Relaxed structures from a DFT study of B on Al's site next to a vacancy of N in AlN (P63mc)

They can include metastable forms and reference structures, such as a clean host or a free molecule. Learned potentials proposed many of the starting structures, and made any amorphous part.

A periodic cell (Al149BN149, charge +1), relaxed in HSE06:
299
Lattice="15.5237 0 0 -7.7618 13.4439 0 0 0 14.9044" pbc="T T T"
Al 9.335 1.72 0.024
Al 0.027 1.809 0.006
Al 12.466 1.792 0.023
Al -1.552 4.476 0
Al 10.864 4.468 0.007
Al 9.307 7.167 0.001
Al 4.604 9.915 0.025
Al 7.748 9.865 0.007
Al -6.214 12.552 0
Al 6.232 12.59 0.023
B 3.516 12.786 0.189
N 3.182 12.593 1.663
N 1.559 9.887 1.848
N 0.026 12.541 1.848
N 0.015 1.802 1.901
N 3.115 1.796 1.895
N 6.221 1.788 1.889
N 9.326 1.785 1.902
N 12.443 1.805 1.905
N -1.546 4.486 1.897
N 1.56 4.49 1.895
N 4.664 4.486 1.894
N 7.769 4.479 1.894
N 10.871 4.479 1.901
N -3.106 7.169 1.896
N 0.004 7.179 1.892
N 3.105 7.184 1.889
N 6.21 7.179 1.894
N 9.313 7.171 1.898
N -4.66 9.86 1.896
N -1.555 9.858 1.885
N 4.655 9.874 1.902
N 7.761 9.865 1.901
N -3.096 12.548 1.892
N -6.203 12.552 1.897
N 6.231 12.563 1.905
Al 1.59 11.674 2.398
Al 1.565 0.901 2.488
Al 4.664 0.897 2.481
Al 7.767 0.891 2.472
Al 10.887 0.923 2.462
Al 13.996 0.911 2.502
Al 0.01 3.595 2.488
Al 3.112 3.59 2.483
Al 6.214 3.584 2.481
Al 9.318 3.587 2.486
Al 12.429 3.6 2.494
Al -1.55 6.281 2.483
Al 1.556 6.281 2.481
Al 4.658 6.28 2.481
Al 7.761 6.274 2.482
Al 10.865 6.275 2.486
Al -3.108 8.962 2.481
Al 0.002 8.975 2.466
Al 3.102 8.971 2.472
Al 6.212 8.966 2.486
Al 9.313 8.963 2.486
Al -1.542 11.648 2.466
Al -4.651 11.651 2.483
Al 4.689 11.657 2.462
Al 7.779 11.654 2.494
N 1.588 11.673 4.308
N 1.558 0.899 4.385
N 4.664 0.898 4.378
N 7.769 0.893 4.366
N 10.878 0.886 4.352
N 13.98 0.902 4.39
N 0.004 3.59 4.385
N 3.109 3.588 4.38
N 6.214 3.584 4.379
N 9.318 3.582 4.381
N 12.422 3.587 4.387
N -1.549 6.278 4.38
N 1.556 6.28 4.378
N 4.658 6.279 4.379
N 7.76 6.274 4.381
N 10.866 6.273 4.384
N -3.102 8.965 4.377
N 0.01 8.975 4.364
N 3.105 8.971 4.366
N 6.208 8.969 4.381
N 9.313 8.964 4.384
N -4.652 11.653 4.38
N -1.537 11.655 4.364
N 4.653 11.668 4.352
N 7.764 11.655 4.387
Al 1.56 9.875 4.944
Al 0.017 12.548 4.944
Al 0.009 1.799 4.976
Al 3.112 1.796 4.968
Al 6.216 1.792 4.965
Al 9.32 1.789 4.959
Al 12.425 1.795 4.97
Al -1.548 4.486 4.973
Al 1.558 4.487 4.968
Al 4.661 4.485 4.966
Al 7.764 4.481 4.97
Al 10.868 4.482 4.974
Al -3.104 7.172 4.967
Al 0.004 7.178 4.961
Al 3.107 7.177 4.965
Al 6.21 7.174 4.97
Al 9.313 7.17 4.97
Al -4.656 9.86 4.967
Al -1.549 9.862 4.957
Al 4.656 9.867 4.959
Al 7.762 9.861 4.974
Al -3.096 12.549 4.961
Al -6.204 12.55 4.973
Al 3.114 12.554 4.974
Al 6.214 12.553 4.97
N 1.553 9.869 6.848
N 0.008 12.545 6.848
N 0 1.793 6.874
N 3.108 1.794 6.866
N 6.217 1.79 6.865
N 9.32 1.787 6.859
N 12.416 1.789 6.868
N -1.553 4.48 6.87
N 1.554 4.485 6.866
N 4.66 4.484 6.866
N 7.765 4.48 6.869
N 10.866 4.478 6.872
N -3.107 7.169 6.864
N 0 7.174 6.86
N 3.106 7.179 6.865
N 6.209 7.175 6.869
N 9.312 7.17 6.868
N -4.66 9.859 6.864
N -1.553 9.86 6.856
N 4.654 9.868 6.859
N 7.757 9.861 6.872
N -6.212 12.549 6.87
N -3.102 12.547 6.86
N 3.104 12.548 6.864
N 6.204 12.548 6.868
Al 4.66 0.896 7.448
Al 7.768 0.893 7.45
Al -1.554 6.275 7.449
Al 1.553 6.278 7.448
Al -3.107 8.962 7.446
Al 0 8.966 7.441
Al 3.104 8.97 7.45
Al -4.657 11.651 7.449
Al -1.551 11.651 7.441
Al 1.555 0.898 7.454
Al 10.867 0.895 7.461
Al 13.97 0.897 7.46
Al 0.002 3.588 7.454
Al 3.107 3.587 7.451
Al 6.211 3.585 7.453
Al 9.314 3.579 7.457
Al 12.418 3.582 7.458
Al 4.657 6.277 7.453
Al 7.76 6.274 7.456
Al 10.864 6.273 7.453
Al 6.204 8.967 7.457
Al 9.311 8.962 7.453
Al 1.551 11.651 7.451
Al 4.656 11.654 7.461
Al 7.758 11.654 7.458
N 4.658 0.896 9.348
N 3.106 3.587 9.35
N -1.558 6.269 9.348
N 1.552 6.277 9.348
N -3.113 8.959 9.344
N -0.005 8.961 9.342
N -1.557 11.649 9.342
N 1.542 11.646 9.349
N -4.664 11.65 9.348
N 1.552 0.897 9.353
N 7.767 0.891 9.357
N 10.864 0.885 9.362
N 13.966 0.894 9.365
N 0 3.586 9.352
N 6.21 3.583 9.353
N 9.313 3.571 9.361
N 12.415 3.573 9.361
N 4.655 6.277 9.353
N 7.756 6.272 9.357
N 10.86 6.268 9.352
N 3.102 8.971 9.357
N 6.196 8.97 9.362
N 9.305 8.962 9.352
N 4.645 11.656 9.362
N 7.749 11.655 9.361
Al 0.001 1.794 9.936
Al 3.106 1.794 9.933
Al 6.21 1.79 9.934
Al -1.555 4.477 9.936
Al 1.553 4.483 9.933
Al 4.658 4.483 9.936
Al 7.762 4.478 9.941
Al 10.863 4.476 9.94
Al -3.111 7.166 9.932
Al -0.006 7.165 9.928
Al 3.102 7.173 9.934
Al 6.206 7.174 9.941
Al 9.31 7.168 9.937
Al -4.665 9.857 9.932
Al -1.562 9.854 9.924
Al 1.541 9.855 9.93
Al 7.755 9.86 9.94
Al -6.215 12.549 9.936
Al -3.112 12.546 9.928
Al -0.01 12.541 9.93
Al 3.086 12.538 9.942
Al 9.32 1.782 9.956
Al 12.412 1.783 9.953
Al 4.65 9.871 9.956
Al 6.197 12.547 9.953
N 0 1.793 11.836
N 3.107 1.794 11.833
N 6.215 1.787 11.836
N -1.56 4.469 11.837
N 1.554 4.484 11.833
N 4.661 4.484 11.836
N 7.769 4.472 11.844
N 10.862 4.471 11.84
N -3.114 7.161 11.831
N -0.01 7.16 11.827
N 3.102 7.18 11.836
N 6.204 7.182 11.844
N 9.308 7.168 11.836
N -1.57 9.85 11.823
N 1.531 9.847 11.839
N -4.67 9.856 11.831
N 7.75 9.862 11.84
N -6.225 12.548 11.837
N -3.119 12.545 11.827
N -0.022 12.536 11.839
N 9.337 1.762 11.875
N 12.401 1.767 11.867
N 4.641 9.895 11.875
N 3.052 12.518 11.853
N 6.177 12.546 11.867
Al 1.555 0.898 12.418
Al 4.656 0.893 12.415
Al 7.76 0.886 12.417
Al 13.979 0.902 12.428
Al 0.002 3.587 12.418
Al 3.107 3.587 12.418
Al 6.21 3.582 12.42
Al 9.32 3.568 12.43
Al 12.412 3.574 12.42
Al -1.563 6.265 12.415
Al 1.548 6.276 12.415
Al 4.654 6.278 12.42
Al 7.757 6.272 12.422
Al 10.858 6.266 12.419
Al -0.028 8.946 12.408
Al -3.123 8.953 12.413
Al 3.094 8.968 12.417
Al 6.196 8.977 12.43
Al 9.302 8.96 12.419
Al -4.671 11.648 12.415
Al -1.581 11.637 12.408
Al 1.504 11.624 12.431
Al 7.748 11.652 12.42
Al 10.874 0.835 12.462
Al 4.606 11.69 12.462
N 1.562 0.899 14.317
N 4.665 0.891 14.313
N 7.788 0.85 14.312
N 13.998 0.913 14.326
N 9.335 3.523 14.331
N 0.006 3.593 14.317
N 3.111 3.589 14.316
N 6.218 3.573 14.318
N 12.41 3.56 14.321
N -1.563 6.264 14.315
N 1.551 6.285 14.313
N 4.65 6.288 14.318
N 7.753 6.27 14.321
N 10.855 6.258 14.319
N -0.031 8.948 14.304
N -3.127 8.951 14.312
N 3.077 9.01 14.312
N 6.165 9.013 14.331
N 9.293 8.962 14.319
N -4.672 11.648 14.315
N -1.581 11.633 14.304
N 7.735 11.658 14.321
N 10.935 0.673 14.429
N 4.497 11.824 14.429
Al 3.116 1.796 14.902
Al 6.221 1.777 14.899
Al 1.56 4.49 14.902
Al 4.664 4.486 14.902
Al 7.772 4.464 14.903
Al -3.117 7.16 14.903
Al -0.01 7.16 14.901
Al 3.096 7.189 14.899
Al 6.199 7.189 14.903
Al -1.58 9.844 14.895
Al -4.672 9.855 14.903
Al 1.499 9.884 14.855
Al -3.119 12.546 14.901
Al -0.006 12.491 14.855

A periodic cell (Al149BN149, net moment 1 μB), relaxed in HSE06:
299
Lattice="15.5237 0 0 -7.7618 13.4439 0 0 0 14.9044" pbc="T T T"
Al 9.35 1.707 0.018
Al 0.018 1.804 0.009
Al 3.115 1.796 -0.001
Al 12.442 1.769 0.024
Al -1.555 4.472 0.003
Al 1.56 4.49 -0.001
Al 7.773 4.461 -0.001
Al 10.866 4.461 0.007
Al -3.115 7.16 -0.001
Al -0.009 7.16 -0.001
Al 6.197 7.191 -0.001
Al 9.306 7.166 0.002
Al -4.672 9.856 -0.001
Al 4.6 9.934 0.018
Al 7.743 9.87 0.007
Al -3.119 12.547 -0.001
Al -6.22 12.552 0.003
Al 6.2 12.581 0.024
B 3.337 12.682 0.157
N 3.191 12.599 1.745
N 1.556 9.895 1.841
N 0.032 12.535 1.841
N 0.018 1.804 1.906
N 3.117 1.797 1.898
N 6.224 1.786 1.889
N 9.331 1.784 1.904
N 12.449 1.812 1.912
N -1.544 4.489 1.901
N 1.561 4.491 1.898
N 4.665 4.487 1.896
N 7.769 4.479 1.896
N 10.871 4.48 1.903
N -3.106 7.169 1.898
N 0.004 7.179 1.896
N 3.105 7.188 1.889
N 6.21 7.179 1.896
N 9.313 7.171 1.9
N -4.659 9.859 1.897
N -1.556 9.858 1.885
N 4.657 9.879 1.904
N 7.762 9.865 1.903
N -3.096 12.549 1.896
N -6.199 12.553 1.901
N 6.24 12.566 1.912
Al 1.614 11.688 2.393
Al 1.565 0.901 2.489
Al 4.667 0.897 2.48
Al 7.777 0.883 2.462
Al 10.901 0.908 2.464
Al 13.992 0.909 2.5
Al 0.01 3.595 2.489
Al 3.112 3.59 2.483
Al 6.217 3.582 2.478
Al 9.32 3.58 2.483
Al 12.43 3.597 2.493
Al -1.548 6.282 2.484
Al 1.557 6.284 2.48
Al 4.657 6.283 2.478
Al 7.76 6.274 2.481
Al 10.866 6.273 2.486
Al -3.106 8.963 2.479
Al 0.008 8.982 2.457
Al 3.1 8.984 2.462
Al 6.207 8.972 2.483
Al 9.312 8.963 2.486
Al -4.649 11.652 2.484
Al -1.532 11.651 2.457
Al 4.684 11.677 2.464
Al 7.777 11.656 2.493
N 1.584 11.671 4.319
N 1.56 0.899 4.387
N 4.664 0.899 4.378
N 7.769 0.893 4.363
N 10.878 0.895 4.366
N 13.982 0.903 4.394
N 0.005 3.591 4.387
N 3.109 3.589 4.382
N 6.213 3.584 4.378
N 9.318 3.584 4.382
N 12.424 3.59 4.39
N -1.549 6.28 4.382
N 1.557 6.28 4.378
N 4.658 6.279 4.378
N 7.761 6.274 4.382
N 10.866 6.274 4.385
N -3.103 8.965 4.378
N 0.01 8.975 4.36
N 3.104 8.972 4.363
N 6.209 8.968 4.382
N 9.314 8.964 4.385
N -4.651 11.653 4.382
N -1.538 11.656 4.36
N 4.661 11.664 4.366
N 7.768 11.654 4.39
Al 1.56 9.879 4.941
Al 0.02 12.546 4.941
Al 0.009 1.799 4.977
Al 3.112 1.796 4.968
Al 6.219 1.79 4.961
Al 9.321 1.788 4.956
Al 12.425 1.795 4.97
Al -1.548 4.487 4.973
Al 1.558 4.488 4.968
Al 4.662 4.485 4.965
Al 7.765 4.481 4.968
Al 10.868 4.482 4.973
Al -3.104 7.172 4.967
Al 0.005 7.181 4.958
Al 3.106 7.181 4.961
Al 6.21 7.175 4.968
Al 9.313 7.171 4.97
Al -4.656 9.86 4.967
Al -1.547 9.863 4.951
Al 4.656 9.869 4.956
Al 7.762 9.861 4.973
Al -3.094 12.548 4.958
Al -6.203 12.55 4.973
Al 3.116 12.555 4.966
Al 6.214 12.553 4.97
N 1.553 9.867 6.846
N 0.006 12.546 6.846
N 0.001 1.794 6.875
N 3.108 1.794 6.867
N 6.215 1.791 6.862
N 9.318 1.788 6.859
N 12.417 1.79 6.87
N -1.553 4.481 6.871
N 1.555 4.485 6.867
N 4.66 4.484 6.865
N 7.764 4.48 6.868
N 10.866 4.479 6.872
N -3.107 7.169 6.865
N 0 7.174 6.858
N 3.106 7.177 6.862
N 6.209 7.174 6.868
N 9.312 7.17 6.869
N -4.66 9.859 6.865
N -1.553 9.859 6.852
N 4.655 9.866 6.859
N 7.758 9.861 6.872
N -6.211 12.549 6.871
N -3.103 12.547 6.858
N 3.104 12.548 6.861
N 6.206 12.549 6.87
Al 4.661 0.896 7.448
Al 7.767 0.893 7.448
Al -1.553 6.275 7.45
Al 1.553 6.279 7.448
Al -3.106 8.963 7.446
Al 0 8.967 7.439
Al 3.104 8.97 7.448
Al -4.657 11.652 7.45
Al -1.55 11.651 7.439
Al 1.552 11.652 7.447
Al 1.555 0.898 7.456
Al 10.866 0.893 7.46
Al 13.97 0.896 7.462
Al 0.002 3.588 7.456
Al 3.107 3.588 7.452
Al 6.211 3.584 7.452
Al 9.314 3.579 7.456
Al 12.418 3.581 7.459
Al 4.656 6.277 7.452
Al 7.76 6.273 7.456
Al 10.864 6.272 7.454
Al 6.203 8.967 7.456
Al 9.311 8.963 7.454
Al 4.653 11.654 7.46
Al 7.757 11.654 7.459
N 4.657 0.895 9.347
N -1.558 6.269 9.349
N 1.551 6.276 9.347
N -3.113 8.959 9.345
N -0.007 8.96 9.339
N -1.559 11.648 9.339
N 1.541 11.646 9.342
N -4.665 11.651 9.349
N 1.551 0.897 9.354
N 7.765 0.893 9.351
N 10.862 0.882 9.36
N 13.964 0.893 9.365
N -0.001 3.585 9.354
N 3.105 3.586 9.351
N 6.209 3.583 9.352
N 9.312 3.573 9.359
N 12.414 3.573 9.361
N 4.654 6.276 9.352
N 7.756 6.271 9.356
N 10.861 6.268 9.353
N 3.102 8.969 9.351
N 6.197 8.969 9.359
N 9.305 8.962 9.353
N 4.641 11.656 9.36
N 7.748 11.655 9.361
Al -0.003 1.792 9.94
Al 3.105 1.793 9.935
Al 6.21 1.789 9.935
Al -1.557 4.476 9.939
Al 1.552 4.483 9.936
Al 4.658 4.483 9.937
Al 7.762 4.477 9.942
Al 10.863 4.475 9.943
Al -3.11 7.166 9.935
Al -0.006 7.168 9.931
Al 3.101 7.174 9.935
Al 6.205 7.174 9.942
Al 9.31 7.168 9.94
Al -4.664 9.858 9.935
Al -1.56 9.855 9.927
Al 1.542 9.857 9.93
Al 7.753 9.86 9.943
Al -6.218 12.548 9.939
Al -3.111 12.545 9.931
Al -0.008 12.541 9.93
Al 9.32 1.78 9.956
Al 12.407 1.78 9.958
Al 4.648 9.872 9.956
Al 3.081 12.535 9.959
Al 6.192 12.545 9.958
N -0.004 1.791 11.838
N 3.104 1.793 11.834
N 6.212 1.788 11.835
N -1.561 4.468 11.838
N 1.552 4.482 11.834
N 4.66 4.484 11.837
N 7.767 4.473 11.843
N 10.862 4.471 11.841
N -3.114 7.161 11.833
N -0.011 7.16 11.828
N 3.101 7.176 11.835
N 6.204 7.18 11.843
N 9.308 7.167 11.838
N 1.533 9.841 11.827
N -4.67 9.856 11.833
N -1.569 9.85 11.824
N 7.75 9.862 11.841
N -6.226 12.548 11.838
N -3.12 12.545 11.828
N -0.026 12.542 11.827
N 9.331 1.766 11.865
N 12.395 1.764 11.865
N 4.642 9.888 11.865
N 3.041 12.512 11.866
N 6.173 12.543 11.865
Al 1.551 0.897 12.422
Al 4.655 0.892 12.417
Al 7.762 0.884 12.417
Al 13.97 0.897 12.436
Al -0.001 3.585 12.422
Al 3.105 3.586 12.42
Al 6.21 3.58 12.422
Al 9.318 3.564 12.433
Al 12.41 3.568 12.428
Al -1.562 6.264 12.42
Al 1.547 6.276 12.417
Al 4.652 6.279 12.422
Al 7.756 6.271 12.424
Al 10.858 6.264 12.423
Al -3.12 8.955 12.416
Al -0.023 8.951 12.418
Al 3.093 8.97 12.417
Al 6.192 8.978 12.433
Al 9.301 8.962 12.423
Al -4.672 11.65 12.42
Al -1.575 11.639 12.418
Al 7.742 11.654 12.428
Al 10.863 0.832 12.49
Al 1.487 11.615 12.474
Al 4.599 11.682 12.49
N 7.79 0.84 14.309
N 1.561 0.9 14.321
N 4.663 0.893 14.314
N 13.997 0.912 14.33
N 9.33 3.527 14.331
N 0.007 3.592 14.321
N 3.111 3.589 14.318
N 6.217 3.57 14.32
N 12.414 3.561 14.325
N -1.564 6.26 14.318
N 1.552 6.282 14.314
N 4.647 6.29 14.32
N 7.752 6.269 14.323
N 10.854 6.257 14.322
N -0.033 8.936 14.31
N -3.128 8.95 14.314
N 3.069 9.017 14.309
N 6.166 9.007 14.331
N 9.293 8.962 14.322
N -4.675 11.65 14.318
N -1.594 11.637 14.31
N 7.738 11.661 14.325
N 10.927 0.718 14.423
N 4.533 11.795 14.423
Al 1.494 9.936 14.835
Al 0.036 12.46 14.835
Al 6.229 1.766 14.897
Al 4.664 4.486 14.902
Al 3.091 7.202 14.897
Al -1.574 9.847 14.892

A periodic cell (Al149BN149, charge -1), relaxed in HSE06:
299
Lattice="15.5237 0 0 -7.7618 13.4439 0 0 0 14.9044" pbc="T T T"
Al 12.433 1.745 0.04
Al 0.005 1.783 0.004
Al 3.106 1.79 0.002
Al 6.193 1.797 0.002
Al 9.259 1.776 0.035
Al -1.56 4.464 0.004
Al 4.651 4.485 0
Al 7.761 4.477 0.004
Al 10.866 4.471 0.013
Al -3.099 7.174 -0.001
Al 9.317 7.17 0
Al -4.644 9.864 -0.001
Al -6.181 12.546 0
Al -3.043 12.55 0.003
Al 0.287 12.623 0.046
B 2.515 13.099 0.405
N 1.552 9.922 1.819
N 3.07 12.677 1.772
N 0.007 1.803 1.904
N 3.104 1.8 1.902
N 6.199 1.809 1.905
N 9.291 1.837 1.938
N 12.432 1.819 1.929
N -1.548 4.493 1.903
N 1.552 4.489 1.898
N 4.65 4.493 1.9
N 7.752 4.499 1.905
N 10.866 4.493 1.912
N -3.104 7.176 1.899
N 0.004 7.183 1.894
N 3.097 7.186 1.886
N 6.203 7.18 1.898
N 9.313 7.177 1.9
N -4.656 9.864 1.899
N -1.554 9.866 1.895
N 4.646 9.879 1.879
N 7.76 9.866 1.892
N -6.201 12.555 1.901
N -3.108 12.557 1.904
N 6.229 12.573 1.886
N -0.029 12.569 1.951
Al 4.635 11.706 2.35
Al 0.013 8.992 2.446
Al 3.092 8.996 2.435
Al 1.548 11.706 2.439
Al 1.555 0.901 2.486
Al 4.656 0.902 2.487
Al 7.747 0.913 2.505
Al 13.981 0.905 2.488
Al 10.865 0.976 2.516
Al 0.002 3.592 2.487
Al 3.102 3.592 2.484
Al 6.202 3.598 2.488
Al 9.303 3.618 2.503
Al 12.424 3.608 2.497
Al -1.548 6.287 2.482
Al 1.552 6.284 2.476
Al 4.649 6.29 2.476
Al 7.754 6.29 2.485
Al 10.867 6.286 2.487
Al -3.1 8.97 2.478
Al 6.196 8.984 2.464
Al 9.311 8.972 2.478
Al -4.654 11.658 2.482
Al -1.558 11.66 2.478
Al 7.761 11.661 2.47
N 3.093 8.976 4.346
N 4.632 11.682 4.301
N 1.551 0.902 4.385
N 4.655 0.903 4.388
N 7.755 0.914 4.401
N 10.862 0.917 4.394
N 13.971 0.908 4.386
N -0.002 3.591 4.387
N 3.102 3.59 4.383
N 6.206 3.595 4.388
N 9.311 3.604 4.4
N 12.417 3.599 4.395
N -1.553 6.281 4.382
N 1.551 6.279 4.374
N 4.652 6.283 4.375
N 7.758 6.285 4.385
N 10.865 6.282 4.388
N -3.106 8.966 4.379
N 0.006 8.976 4.356
N 6.203 8.976 4.366
N 9.312 8.969 4.379
N -4.66 11.656 4.383
N -1.559 11.655 4.386
N 1.563 11.669 4.351
N 7.757 11.659 4.374
Al 3.101 7.186 4.948
Al 1.553 9.877 4.944
Al 4.645 9.888 4.915
Al 0 12.554 4.949
Al 6.192 12.551 4.937
Al -0.001 1.797 4.972
Al 3.102 1.797 4.97
Al 6.203 1.802 4.978
Al 9.306 1.808 4.981
Al 12.422 1.804 4.977
Al -1.552 4.49 4.975
Al 1.55 4.488 4.967
Al 4.652 4.492 4.966
Al 7.756 4.494 4.977
Al 10.866 4.493 4.982
Al -3.105 7.177 4.969
Al 0.002 7.183 4.953
Al 6.203 7.185 4.958
Al 9.311 7.179 4.969
Al -4.658 9.864 4.965
Al -1.551 9.864 4.956
Al 7.757 9.867 4.956
Al -6.214 12.55 4.965
Al -3.106 12.551 4.969
Al 3.104 12.56 4.957
N 3.103 7.174 6.847
N 1.549 9.863 6.845
N 4.654 9.871 6.827
N 6.2 12.547 6.847
N -0.004 1.792 6.871
N 3.102 1.794 6.868
N 6.207 1.795 6.876
N 9.314 1.795 6.878
N 12.414 1.793 6.873
N -1.557 4.48 6.874
N 1.549 4.482 6.865
N 4.654 4.484 6.864
N 7.761 4.485 6.875
N 10.866 4.482 6.881
N -3.106 7.171 6.868
N -0.003 7.171 6.853
N 6.207 7.174 6.857
N 9.314 7.172 6.868
N -4.658 9.86 6.865
N -1.553 9.859 6.856
N 7.761 9.861 6.855
N -6.211 12.548 6.864
N -3.105 12.549 6.867
N 0.003 12.549 6.854
N 3.104 12.551 6.852
Al 1.551 6.277 7.442
Al 4.654 6.279 7.443
Al -0.002 8.963 7.438
Al 3.107 8.968 7.426
Al 6.203 8.971 7.434
Al -1.548 11.652 7.446
Al 1.553 11.653 7.444
Al 4.651 11.653 7.448
Al 7.754 11.653 7.443
Al 1.549 0.895 7.454
Al 4.655 0.895 7.456
Al 7.763 0.893 7.458
Al 10.864 0.891 7.464
Al 13.964 0.892 7.455
Al -0.003 3.584 7.456
Al 3.103 3.586 7.452
Al 6.207 3.588 7.456
Al 9.312 3.584 7.467
Al 12.416 3.58 7.469
Al -1.553 6.274 7.452
Al 7.759 6.279 7.454
Al 10.865 6.276 7.46
Al -3.104 8.965 7.452
Al 9.311 8.967 7.451
Al -4.657 11.653 7.454
N 3.104 3.581 9.349
N 1.55 6.268 9.339
N 4.658 6.269 9.34
N -0.008 8.951 9.332
N 3.111 8.953 9.318
N 6.21 8.96 9.332
N 9.315 8.961 9.349
N -1.544 11.649 9.345
N 1.555 11.638 9.337
N 4.651 11.646 9.343
N 7.76 11.65 9.341
N 1.549 0.893 9.351
N 4.656 0.89 9.351
N 7.766 0.888 9.359
N 10.862 0.874 9.363
N 13.961 0.891 9.355
N -0.004 3.579 9.354
N 6.21 3.583 9.351
N 9.314 3.572 9.366
N 12.413 3.565 9.37
N -1.558 6.262 9.35
N 7.763 6.27 9.351
N 10.866 6.267 9.358
N -3.103 8.96 9.35
N -4.652 11.65 9.352
Al -0.007 1.783 9.941
Al 3.104 1.787 9.938
Al 6.21 1.787 9.934
Al -1.559 4.469 9.945
Al 1.55 4.476 9.935
Al 4.657 4.479 9.935
Al 7.762 4.475 9.944
Al -3.105 7.167 9.941
Al -0.003 7.162 9.93
Al 3.105 7.166 9.924
Al 6.208 7.17 9.932
Al 9.314 7.169 9.941
Al 1.554 9.841 9.907
Al -4.656 9.857 9.94
Al -1.548 9.859 9.938
Al 4.656 9.853 9.93
Al 7.758 9.858 9.934
Al -6.21 12.542 9.938
Al -3.093 12.541 9.946
Al 0.014 12.534 9.949
Al 6.203 12.538 9.944
Al 9.322 1.775 9.964
Al 12.403 1.768 9.971
Al 10.864 4.473 9.952
Al 3.096 12.523 9.972
N -0.007 1.782 11.837
N 3.105 1.786 11.834
N 6.206 1.79 11.824
N -1.566 4.458 11.844
N 1.548 4.469 11.832
N 4.657 4.473 11.832
N 7.767 4.469 11.841
N 10.865 4.471 11.849
N -0.009 7.145 11.825
N 3.106 7.147 11.819
N -3.105 7.165 11.839
N 6.213 7.16 11.827
N 9.317 7.165 11.838
N 1.551 9.795 11.783
N 4.658 9.836 11.809
N -4.652 9.856 11.836
N -1.546 9.859 11.834
N 7.763 9.853 11.831
N -6.2 12.541 11.833
N -3.081 12.54 11.844
N 0.029 12.534 11.845
N 6.211 12.54 11.825
N 12.384 1.749 11.884
N 9.331 1.767 11.867
N 3.081 12.495 11.873
Al 1.551 0.888 12.422
Al 4.661 0.89 12.424
Al 7.755 0.888 12.423
Al 13.966 0.873 12.436
Al -0.004 3.572 12.425
Al 3.104 3.578 12.42
Al 6.209 3.577 12.424
Al 9.316 3.564 12.438
Al 12.406 3.554 12.442
Al -1.558 6.256 12.423
Al 1.551 6.263 12.414
Al 4.659 6.267 12.417
Al 7.763 6.267 12.423
Al 10.867 6.267 12.428
Al -0.003 8.94 12.411
Al 3.114 8.944 12.399
Al -3.096 8.964 12.425
Al 6.206 8.959 12.425
Al 9.316 8.962 12.423
Al 7.76 11.648 12.428
Al -4.641 11.65 12.427
Al 10.843 0.809 12.515
Al 1.546 11.555 12.493
Al 4.658 11.626 12.488
Al -1.514 11.653 12.464
N 1.559 0.897 14.319
N 4.651 0.9 14.32
N 7.717 0.945 14.291
N 13.986 0.892 14.328
N 12.407 3.549 14.339
N -0.001 3.578 14.322
N 3.103 3.583 14.318
N 6.201 3.594 14.323
N 9.317 3.572 14.336
N -1.559 6.253 14.321
N 1.551 6.263 14.311
N 4.654 6.271 14.315
N 7.769 6.263 14.32
N 10.871 6.267 14.326
N -0.014 8.924 14.303
N 6.228 8.927 14.317
N -3.09 8.97 14.322
N 3.107 8.953 14.291
N 9.326 8.961 14.32
N 4.786 11.574 14.293
N -4.617 11.656 14.323
N 7.812 11.652 14.318
N -1.459 11.683 14.352
N 10.852 0.8 14.469
Al 1.542 9.914 14.78
Al 1.55 4.477 14.903
Al -0.002 7.157 14.899
Al 3.099 7.177 14.891
Al 6.212 7.161 14.902
Al -1.522 9.885 14.897
Al 4.664 9.877 14.872
Al 7.76 9.861 14.892
Al 6.206 12.52 14.88
